Relaxed structures from a DFT study of an N vacancy near the interface of Si3N4 on Si(001)

They can include metastable forms and reference structures, such as a clean host or a free molecule. Learned potentials proposed many of the starting structures, and made any amorphous part.

A periodic cell (H18N71Si163, charge -1), relaxed in r2SCAN:
252
Lattice="11.5491 0 0 0 11.5491 0 0.5542 0.4135 28.1478" pbc="T T T"
N 6.875 3.543 0.031
Si 6.581 8.964 0.016
N 11.421 5.019 0.087
N 6.575 10.654 0.106
H 0.119 5.987 0.254
N 4.051 3.934 0.457
N 4.174 0.238 0.553
Si 9.728 0.468 0.784
Si 9.941 4.558 0.98
Si 9.739 8.481 0.956
Si 2.493 3.46 1.134
Si 5.65 3.808 1.212
Si 2.567 11.528 1.22
Si 2.827 7.731 1.318
Si 5.66 11.425 1.395
Si 5.226 7.847 1.527
Si 9.972 2.37 2.219
Si 2.135 5.669 2.337
Si 9.783 6.397 2.369
Si 5.89 5.821 2.503
Si 9.64 10.213 2.475
Si 5.997 1.924 2.575
Si 2.173 9.646 2.564
Si 2.272 1.808 2.697
Si 5.721 9.688 2.917
Si 8.037 2.166 3.728
Si 0.191 6.06 3.7
Si 0.205 2.148 3.788
Si 7.879 6.056 3.766
Si 0.106 9.888 3.762
Si 3.97 5.779 3.886
Si 7.829 9.852 3.945
Si 4.146 1.934 4.054
Si 3.846 9.739 4.213
Si 0.178 4.111 5.11
Si 7.924 4.084 5.118
Si 0.164 7.931 5.141
Si 0.162 0.224 5.197
Si 7.888 0.27 5.227
Si 7.847 7.891 5.24
Si 4.041 3.932 5.301
Si 3.944 7.707 5.319
Si 3.999 0.125 5.493
Si 9.821 4.061 6.52
Si 9.802 0.179 6.604
Si 2.055 4.033 6.566
Si 6.011 4.032 6.565
Si 5.923 7.839 6.605
Si 2.013 7.851 6.617
Si 9.802 7.862 6.555
Si 2.006 0.202 6.693
Si 6.003 0.185 6.689
Si 9.797 2.151 7.922
Si 9.798 5.951 7.942
Si 5.962 2.146 7.987
Si 2.024 2.154 7.991
Si 2.036 5.934 7.964
Si 5.95 5.931 7.968
Si 2.05 9.769 7.985
Si 5.955 9.756 7.984
Si 9.791 9.768 7.959
Si 7.893 2.146 9.325
Si 3.989 2.154 9.304
Si 7.87 5.945 9.321
Si 11.693 5.932 9.348
Si 3.985 5.955 9.296
Si 3.998 9.773 9.318
Si 11.669 2.148 9.357
Si 7.867 9.736 9.351
Si 11.696 9.744 9.366
Si 3.988 0.185 10.608
Si 7.868 0.18 10.616
Si 11.688 0.175 10.642
Si 3.967 4.068 10.693
Si 7.86 4.062 10.726
Si 3.985 7.843 10.712
Si 11.688 4.057 10.754
Si 7.847 7.814 10.751
Si 11.701 7.815 10.763
Si 5.922 0.221 11.932
Si 2.073 0.198 11.977
Si 5.886 4.088 12.047
Si 9.77 11.668 11.989
Si 2.077 4.068 12.117
Si 9.772 4.063 12.111
Si 2.09 7.825 12.144
Si 5.887 7.824 12.112
Si 9.767 7.775 12.124
Si 5.84 2.131 13.314
Si 9.764 2.053 13.299
Si 5.944 9.866 13.288
Si 2.091 2.09 13.382
Si 9.767 9.749 13.372
Si 2.038 9.851 13.356
Si 2.104 5.917 13.623
Si 5.852 5.907 13.573
Si 9.774 5.909 13.615
Si 7.795 2.037 14.547
Si 11.675 1.995 14.645
Si 4.018 10.008 14.593
Si 7.828 9.735 14.688
Si 11.671 9.748 14.744
Si 3.986 2.186 14.797
Si 7.777 5.852 14.94
Si 11.729 5.921 15.019
Si 3.995 5.9 15.13
Si 7.783 11.725 15.92
Si 4.105 8.189 15.975
Si 3.965 0.28 16.137
Si 7.792 3.753 16.109
Si 11.658 3.782 16.131
Si 11.575 11.68 16.07
Si 7.786 7.873 16.165
Si 11.824 7.965 16.299
Si 3.951 3.766 16.606
H 9.61 9.795 17.116
Si 9.596 0.668 17.305
Si 9.718 3.152 17.302
Si 9.739 8.317 17.372
Si 2.379 8.64 17.43
Si 1.945 11.74 17.411
Si 5.972 11.69 17.411
Si 5.894 8.482 17.457
Si 6.119 3.188 17.711
Si 1.746 3.265 17.759
N 6.029 10.097 18.178
N 2.171 10.227 18.267
N 6.237 1.543 18.508
N 1.526 1.587 18.476
N 2.795 7.356 18.554
N 5.655 7.285 18.698
H 6.418 6.624 18.807
N 9.726 3.994 18.9
H 11.66 7.021 18.912
H 6.74 10.04 18.915
N 6.569 4.286 19.009
N 1.303 4.478 18.973
Si 4.208 6.701 19.394
N 11.3 9.617 19.413
N 4.023 4.953 19.496
Si 1.373 7.379 19.583
Si 9.897 8.801 19.649
Si 9.122 11.6 19.562
Si 8.159 4.116 19.718
Si 11.281 4.215 19.76
Si 1.273 10.1 19.809
Si 0.634 1.282 20.02
Si 7.099 1.235 20.107
N 10.502 0.817 20.237
N 8.761 10.024 20.174
Si 5.333 4.006 20.341
Si 2.444 4.878 20.274
N 0.412 2.853 20.637
N 1.872 8.754 20.568
N 7.643 2.757 20.731
N 1.778 6.34 20.847
N 1.541 11.532 20.819
H 3.99 10.139 20.877
H 10.169 1.469 20.953
N 9.31 7.765 21.012
N 8.378 5.102 21.129
H 6.094 8.646 21.112
N 4.25 7.071 21.184
N 10.952 5.053 21.274
N 6.04 0.632 21.411
Si 2.693 7.684 21.539
H 6.535 5.586 21.605
Si 8.342 9.168 21.617
Si 9.617 6.176 21.69
N 3.081 4.353 21.819
N 5.786 4.916 21.761
N 6.611 9.248 21.753
N 4.021 10.433 21.853
Si 5 1.944 21.986
Si 11.245 3.472 22.034
Si 8.278 3.648 22.047
N 3.264 1.613 22.232
Si 4.317 5.631 22.218
Si 5.712 10.638 22.248
Si 2.688 11.512 22.165
N 9.762 2.774 22.37
H 11.632 8.748 22.421
Si 2.528 3.075 22.812
H 11.071 11.461 22.787
N 11.359 7.998 23.046
N 2.487 8.069 23.12
N 0.836 3.006 23.192
N 8.972 9.529 23.25
N 9.345 6.423 23.444
N 5.484 2.077 23.743
N 8.248 0.947 23.846
N 8.03 3.83 23.759
Si 9.866 8.095 23.823
N 2.144 10.873 23.776
N 10.917 11.51 23.794
Si 9.123 2.419 23.909
N 4.237 5.931 23.917
Si 1.159 7.447 23.916
N 6.061 10.869 23.969
N 1.381 5.798 24.084
H 4.483 7.943 24.217
Si 9.249 11.076 24.165
Si 2.719 9.274 24.285
Si 6.603 0.917 24.405
N 3.09 3.509 24.359
H 0.601 5.294 24.489
Si 8.436 5.351 24.503
Si 2.842 5.189 24.73
N 4.349 8.836 24.68
Si 0.833 11.54 24.749
Si 12.009 2.742 24.824
N 7.068 6.307 24.889
Si 4.5 2.798 25.02
Si 5.52 5.637 25.01
N 10.301 2.513 25.071
Si 5.596 9.799 25.25
N 1.452 8.459 25.311
N 1.315 1.487 25.519
N 10.142 8.406 25.554
N 5.261 4.132 25.778
N 8.839 10.848 25.849
N 11.975 4.085 25.885
N 9.154 4.901 26.035
N 11.923 10.725 26.133
N 6.601 1.027 26.161
Si 10.339 3.727 26.25
Si 11.705 9.047 26.247
N 3.954 1.731 26.276
N 7.017 8.849 26.269
Si 8.857 9.232 26.342
Si 6.787 7.084 26.44
N 2.836 5.329 26.474
N 4.793 10.587 26.505
N 5.216 6.513 26.568
Si 2.338 1.719 26.912
Si 8.023 0.404 27.008
Si 5.065 0.645 26.976
H 4.077 10.04 26.961
Si 1.439 4.572 27.146
Si 4.463 5.054 27.056
H 10.314 3.268 27.637
Si 8.603 5.095 27.691
N 7.808 6.595 27.693
Si 12.024 11.088 27.808
N 9.051 1.344 27.887
N 2.08 3.177 27.924
H 2.995 8.325 28.037
N 11.631 9.261 28.02
N 2.064 11.89 27.977
H 7.768 2.989 28.119
H 8.407 7.327 28.066
N 8.866 9.014 28.055

A periodic cell (H18N71Si163, charge -1), relaxed in r2SCAN:
252
Lattice="11.5491 0 0 0 11.5491 0 0.5542 0.4135 28.1478" pbc="T T T"
N 6.841 3.528 0.019
Si 6.574 8.932 0.05
N 11.371 5.049 0.085
N 6.589 10.611 0.181
H 0.063 6.017 0.256
N 4.011 3.967 0.477
N 4.156 0.178 0.606
Si 9.73 0.446 0.823
Si 9.898 4.559 0.97
Si 9.722 8.455 0.967
Si 2.453 3.478 1.154
Si 5.623 3.797 1.208
Si 2.812 7.723 1.335
Si 2.54 11.511 1.259
Si 5.648 11.389 1.444
Si 5.21 7.824 1.551
Si 9.969 2.369 2.22
Si 2.108 5.667 2.354
Si 9.757 6.38 2.38
Si 5.876 5.797 2.513
Si 9.632 10.186 2.491
Si 5.984 1.912 2.574
Si 2.155 9.628 2.592
Si 2.264 1.811 2.708
Si 5.713 9.654 2.954
Si 8.031 2.156 3.722
Si 0.169 6.048 3.71
Si 0.198 2.146 3.795
Si 7.864 6.041 3.778
Si 0.093 9.869 3.781
Si 3.957 5.761 3.891
Si 7.825 9.833 3.963
Si 4.143 1.926 4.059
Si 3.833 9.721 4.234
Si 0.178 4.101 5.121
Si 7.925 4.068 5.121
Si 0.159 0.217 5.198
Si 7.889 0.262 5.226
Si 0.158 7.913 5.153
Si 4.042 3.919 5.309
Si 3.943 7.684 5.326
Si 7.848 7.873 5.253
Si 4 0.115 5.496
Si 9.822 4.049 6.525
Si 9.803 0.172 6.603
Si 2.059 4.021 6.572
Si 6.016 4.021 6.567
Si 2.016 7.829 6.618
Si 5.925 7.826 6.606
Si 9.803 7.847 6.565
Si 2.008 0.193 6.69
Si 6.008 0.177 6.687
Si 9.807 2.14 7.924
Si 9.808 5.937 7.947
Si 2.035 2.141 7.991
Si 5.974 2.135 7.986
Si 2.051 5.92 7.969
Si 5.965 5.92 7.967
Si 5.967 9.745 7.976
Si 2.066 9.753 7.969
Si 9.8 9.76 7.955
Si 4.005 2.143 9.301
Si 7.906 2.137 9.325
Si 4.005 5.946 9.293
Si 7.884 5.937 9.322
Si 11.708 5.919 9.345
Si 7.878 9.728 9.343
Si 11.719 9.73 9.344
Si 4.013 9.763 9.305
Si 11.684 2.137 9.354
Si 4.014 0.17 10.597
Si 7.888 0.168 10.61
Si 11.724 11.704 10.619
Si 11.715 4.047 10.747
Si 3.998 4.059 10.686
Si 7.878 4.053 10.723
Si 4.012 7.838 10.702
Si 7.868 7.811 10.746
Si 11.722 7.81 10.745
Si 5.943 0.209 11.928
Si 2.104 0.195 11.963
Si 5.913 4.073 12.05
Si 9.81 11.64 11.954
Si 2.111 4.069 12.102
Si 9.799 4.055 12.094
Si 2.112 7.822 12.119
Si 5.913 7.819 12.106
Si 9.795 7.774 12.111
Si 9.825 2.024 13.239
Si 5.882 2.112 13.315
Si 2.072 9.843 13.334
Si 5.975 9.858 13.289
Si 2.158 2.094 13.362
Si 9.795 9.743 13.367
Si 2.137 5.927 13.599
Si 5.882 5.905 13.563
Si 9.797 5.908 13.59
Si 7.878 1.993 14.487
Si 11.731 2.01 14.587
Si 4.04 10.011 14.581
Si 7.861 9.725 14.697
Si 11.712 9.765 14.727
Si 4.033 2.209 14.808
Si 7.815 5.816 14.917
Si 11.758 5.911 14.985
Si 4.017 5.92 15.112
Si 7.837 11.72 15.925
Si 7.841 3.701 16.028
Si 4.137 8.208 15.981
Si 11.645 11.72 16.023
Si 4.014 0.277 16.118
Si 11.689 3.776 16.089
Si 7.778 7.839 16.152
Si 11.856 7.96 16.258
Si 3.99 3.842 16.59
H 9.631 9.772 17.12
Si 9.682 0.694 17.267
Si 9.765 3.165 17.282
Si 9.751 8.284 17.309
Si 2.39 8.645 17.421
Si 6.013 11.712 17.4
Si 2.002 11.785 17.398
Si 5.921 8.49 17.49
Si 6.172 3.329 17.626
Si 1.793 3.334 17.709
N 6.077 10.116 18.188
N 2.137 10.237 18.257
N 6.202 1.603 18.418
N 1.639 1.653 18.477
N 6.907 4.53 18.571
H 6.334 6.462 18.624
N 2.796 7.383 18.57
N 5.684 7.263 18.703
N 9.811 3.974 18.88
N 1.282 4.555 18.908
H 11.595 7.199 18.946
H 6.835 10.102 18.883
Si 4.23 6.687 19.387
N 11.157 9.903 19.437
Si 9.949 11.172 19.372
N 3.988 4.982 19.479
Si 8.167 4.191 19.579
Si 1.379 7.328 19.563
Si 9.841 8.734 19.609
Si 11.303 4.251 19.739
Si 1.27 10.154 19.787
Si 0.788 1.383 20.041
Si 6.198 1.928 20.14
N 8.771 10.104 20.091
N 10.676 0.884 20.216
Si 2.425 4.908 20.207
H 10.058 1.675 20.365
N 7.631 2.787 20.589
N 1.68 8.741 20.552
N 0.51 2.942 20.653
Si 4.838 3.743 20.762
N 1.602 11.548 20.801
N 1.758 6.334 20.863
H 6.175 8.865 20.931
H 3.997 10.215 20.879
N 8.365 5.143 21.044
N 9.318 7.816 20.999
H 6.43 5.491 21.219
N 4.21 7.154 21.173
N 10.937 5.085 21.257
N 5.872 0.765 21.476
Si 2.632 7.727 21.522
Si 8.367 9.284 21.583
N 3.161 4.246 21.686
N 5.739 4.929 21.709
Si 9.582 6.187 21.661
N 6.639 9.373 21.684
Si 8.216 3.68 21.942
N 4.002 10.41 21.881
Si 11.213 3.499 22.019
Si 4.371 5.764 22.211
Si 5.698 10.717 22.243
Si 2.665 11.479 22.224
N 9.714 2.809 22.305
N 3.173 1.555 22.413
Si 4.918 1.967 22.367
H 11.612 8.75 22.43
Si 2.492 3.061 22.841
H 11.037 11.567 22.815
N 11.325 7.996 23.044
N 2.442 8.085 23.108
N 0.8 3.066 23.204
N 8.978 9.579 23.23
N 9.284 6.454 23.409
N 7.97 3.858 23.68
Si 9.07 2.459 23.846
Si 9.828 8.114 23.809
N 2.102 10.837 23.812
N 10.901 11.547 23.825
N 8.217 0.968 23.89
N 4.205 5.949 23.912
Si 1.122 7.437 23.907
N 5.435 1.979 24.028
N 1.374 5.786 24.04
N 6.072 10.848 23.987
H 4.462 7.952 24.212
Si 9.236 11.111 24.194
Si 2.681 9.253 24.313
N 3.082 3.528 24.373
H 0.59 5.263 24.412
Si 6.609 0.868 24.539
Si 8.373 5.365 24.454
Si 2.817 5.201 24.741
N 4.313 8.832 24.695
Si 11.966 2.755 24.828
Si 0.813 11.546 24.78
N 7.019 6.324 24.885
N 10.254 2.56 25.014
Si 5.478 5.654 25.026
Si 4.445 2.807 25.155
N 1.418 8.42 25.319
Si 5.564 9.796 25.261
N 1.278 1.504 25.548
N 10.109 8.408 25.542
N 5.208 4.174 25.83
N 11.931 4.101 25.89
N 8.826 10.847 25.877
N 9.091 4.918 25.994
Si 10.282 3.753 26.21
N 11.915 10.708 26.152
N 6.593 0.982 26.275
N 6.992 8.855 26.285
Si 11.676 9.029 26.251
N 3.906 1.76 26.407
Si 6.753 7.096 26.441
Si 8.831 9.226 26.35
N 2.787 5.355 26.485
N 4.747 10.59 26.509
N 5.169 6.557 26.571
Si 5.025 0.63 27.036
Si 2.275 1.731 26.976
H 4.027 10.036 26.955
Si 4.414 5.11 27.088
Si 8.02 11.921 27.086
Si 1.387 4.594 27.155
H 10.207 3.258 27.585
Si 8.56 5.085 27.665
N 7.761 6.582 27.693
Si 12 11.061 27.833
N 9.05 1.325 27.938
N 2.014 3.205 27.957
N 11.61 9.233 28.026
N 2.025 11.887 28.02
H 7.738 2.975 28.118
H 8.375 7.302 28.065
H 2.983 8.322 28.053
N 8.855 8.979 28.059

A periodic cell (H18N71Si163, charge +1), relaxed in HSE06:
252
Lattice="11.5491 0 0 0 11.5491 0 0.5542 0.4135 28.1478" pbc="T T T"
N 6.856 3.539 0.031
Si 6.564 8.945 0.043
N 11.398 5.015 0.099
N 6.546 10.632 0.123
H 0.086 5.984 0.265
N 4.035 3.965 0.474
N 4.151 0.202 0.579
Si 9.714 0.45 0.812
Si 9.92 4.549 0.986
Si 9.721 8.467 0.96
Si 2.481 3.477 1.153
Si 5.639 3.809 1.22
Si 2.542 11.519 1.248
Si 2.817 7.729 1.349
Si 5.64 11.408 1.422
Si 5.212 7.831 1.558
Si 9.963 2.365 2.224
Si 2.122 5.667 2.354
Si 9.77 6.389 2.374
Si 5.887 5.809 2.52
Si 9.634 10.198 2.484
Si 5.984 1.919 2.577
Si 2.165 9.641 2.591
Si 2.267 1.812 2.706
Si 5.718 9.674 2.939
Si 8.03 2.16 3.727
Si 0.18 6.055 3.707
Si 0.199 2.149 3.793
Si 7.876 6.052 3.777
Si 0.098 9.882 3.775
Si 3.964 5.773 3.892
Si 7.828 9.847 3.957
Si 4.142 1.932 4.061
Si 3.841 9.737 4.23
Si 0.177 4.109 5.115
Si 7.926 4.077 5.119
Si 0.163 7.925 5.147
Si 0.16 0.225 5.198
Si 7.89 0.27 5.227
Si 7.851 7.886 5.247
Si 4.042 3.929 5.308
Si 3.945 7.699 5.322
Si 4.001 0.125 5.501
Si 9.822 4.057 6.521
Si 9.804 0.179 6.604
Si 2.056 4.032 6.569
Si 6.016 4.031 6.564
Si 2.016 7.846 6.617
Si 5.926 7.837 6.602
Si 9.805 7.858 6.559
Si 2.006 0.203 6.692
Si 6.01 0.185 6.688
Si 9.805 2.149 7.92
Si 9.805 5.947 7.94
Si 5.972 2.146 7.983
Si 2.031 2.154 7.99
Si 2.045 5.932 7.966
Si 5.962 5.931 7.962
Si 2.059 9.767 7.977
Si 5.965 9.755 7.976
Si 9.798 9.768 7.953
Si 7.903 2.147 9.32
Si 4.002 2.153 9.295
Si 7.88 5.947 9.316
Si 11.7 5.932 9.343
Si 4.002 5.956 9.288
Si 7.877 9.737 9.341
Si 4.011 9.772 9.306
Si 11.677 2.149 9.353
Si 11.707 9.744 9.353
Si 4.008 0.183 10.595
Si 7.883 0.179 10.604
Si 11.705 0.172 10.627
Si 3.992 4.069 10.68
Si 7.874 4.063 10.716
Si 11.703 4.059 10.745
Si 4.006 7.846 10.7
Si 7.863 7.818 10.742
Si 11.712 7.819 10.75
Si 5.941 0.217 11.921
Si 2.093 0.199 11.956
Si 5.908 4.082 12.042
Si 9.788 11.666 11.969
Si 2.102 4.076 12.092
Si 9.786 4.069 12.097
Si 2.107 7.828 12.117
Si 5.91 7.828 12.102
Si 9.781 7.788 12.116
Si 2.131 2.098 13.347
Si 5.873 2.121 13.309
Si 9.794 2.051 13.268
Si 2.061 9.85 13.328
Si 5.97 9.869 13.282
Si 9.779 9.762 13.369
Si 2.126 5.927 13.592
Si 5.876 5.909 13.556
Si 9.791 5.919 13.595
Si 7.841 2.014 14.53
Si 11.715 2.015 14.592
Si 4.035 10.009 14.568
Si 7.845 9.753 14.7
Si 11.701 9.768 14.717
Si 4.013 2.184 14.778
Si 7.802 5.855 14.923
Si 11.752 5.919 14.984
Si 4.013 5.92 15.095
Si 4.119 8.204 15.967
Si 7.825 11.737 15.959
Si 11.637 11.717 16.017
Si 3.993 0.27 16.113
Si 7.861 3.742 16.067
Si 11.693 3.783 16.093
Si 7.767 7.876 16.158
Si 11.843 7.966 16.249
Si 3.968 3.812 16.537
H 9.633 9.803 17.143
Si 9.687 0.674 17.284
Si 9.777 3.142 17.288
Si 9.749 8.308 17.305
Si 2.368 8.646 17.398
Si 5.978 11.703 17.406
Si 1.987 11.767 17.394
Si 5.894 8.523 17.469
Si 6.134 3.249 17.6
Si 1.791 3.298 17.711
N 6.058 10.131 18.192
N 2.127 10.223 18.252
N 1.634 1.631 18.477
N 6.155 1.596 18.477
N 2.79 7.374 18.541
N 5.649 7.345 18.728
N 9.783 3.979 18.888
N 6.639 4.335 18.923
N 1.321 4.511 18.929
H 6.422 6.702 18.855
H 11.598 7.176 18.905
H 6.835 10.102 18.861
N 4.019 4.998 19.43
Si 4.197 6.752 19.391
Si 9.961 11.142 19.387
Si 1.379 7.3 19.536
N 11.161 9.872 19.451
Si 9.843 8.707 19.61
Si 8.209 4.099 19.67
Si 11.319 4.238 19.752
Si 1.275 10.121 19.782
Si 0.791 1.359 20.032
N 8.779 10.075 20.105
N 10.69 0.851 20.231
Si 6.306 1.83 20.2
Si 5.358 4.141 20.165
Si 2.458 4.851 20.247
H 10.076 1.63 20.432
N 1.691 8.703 20.534
N 7.72 2.692 20.651
N 0.505 2.919 20.652
N 1.765 6.296 20.821
N 1.617 11.527 20.789
H 6.182 8.8 20.947
H 4.022 10.252 20.854
N 9.309 7.775 20.992
N 8.375 5.084 21.093
N 4.193 7.076 21.174
N 10.939 5.059 21.263
N 5.905 0.697 21.469
Si 2.622 7.677 21.52
H 6.575 5.477 21.617
Si 8.387 9.246 21.591
N 5.751 4.883 21.677
Si 9.603 6.169 21.691
N 6.651 9.315 21.69
N 3.116 4.3 21.773
N 4.016 10.419 21.86
Si 11.24 3.481 22.033
Si 8.29 3.625 22.009
Si 4.306 5.622 22.194
Si 2.658 11.463 22.2
N 3.194 1.597 22.317
Si 4.882 1.777 22.312
N 9.764 2.775 22.349
Si 5.704 10.612 22.283
H 11.609 8.734 22.454
Si 2.489 3.11 22.843
H 11.031 11.581 22.803
N 11.322 7.956 23.034
N 2.436 8.079 23.095
N 0.814 3.036 23.21
N 8.987 9.554 23.224
N 9.291 6.43 23.422
N 8.007 3.823 23.713
Si 9.835 8.094 23.822
N 2.115 10.857 23.781
N 10.903 11.542 23.812
N 8.233 0.954 23.862
N 5.455 2.049 23.883
Si 9.116 2.425 23.894
N 4.233 5.914 23.891
Si 1.127 7.431 23.916
N 6.059 10.857 23.984
N 1.382 5.786 24.078
H 4.462 7.948 24.189
Si 9.247 11.087 24.186
Si 2.682 9.256 24.294
N 3.084 3.516 24.375
Si 6.626 0.882 24.49
H 0.621 5.279 24.522
Si 8.402 5.341 24.492
N 4.325 8.842 24.647
Si 2.839 5.199 24.748
Si 11.991 2.751 24.844
Si 0.814 11.551 24.769
N 7.04 6.296 24.889
Si 5.491 5.646 25.023
N 10.286 2.537 25.057
Si 4.452 2.81 25.128
N 1.417 8.45 25.297
Si 5.576 9.775 25.274
N 1.307 1.494 25.53
N 10.11 8.416 25.539
N 5.226 4.155 25.811
N 11.956 4.095 25.895
N 8.809 10.842 25.853
N 9.122 4.9 26.016
N 11.911 10.722 26.139
N 6.583 1.004 26.211
Si 11.675 9.048 26.247
N 3.927 1.721 26.335
Si 10.313 3.739 26.251
N 6.989 8.846 26.262
Si 8.826 9.229 26.349
Si 6.768 7.084 26.44
N 2.812 5.346 26.484
N 4.751 10.576 26.5
N 5.185 6.538 26.553
Si 5.04 0.616 27.019
Si 2.304 1.717 26.959
H 4.057 10.019 26.978
Si 4.435 5.09 27.085
Si 8.012 11.931 27.055
Si 1.419 4.576 27.164
H 10.259 3.243 27.626
Si 8.58 5.089 27.687
N 7.784 6.59 27.686
Si 11.996 11.076 27.824
N 9.042 1.323 27.911
N 2.068 3.188 27.937
N 11.601 9.254 28.009
N 2.031 11.886 28.004
H 7.752 2.987 28.132
H 8.376 7.318 28.071
H 2.993 8.33 28.067
N 8.844 9 28.053
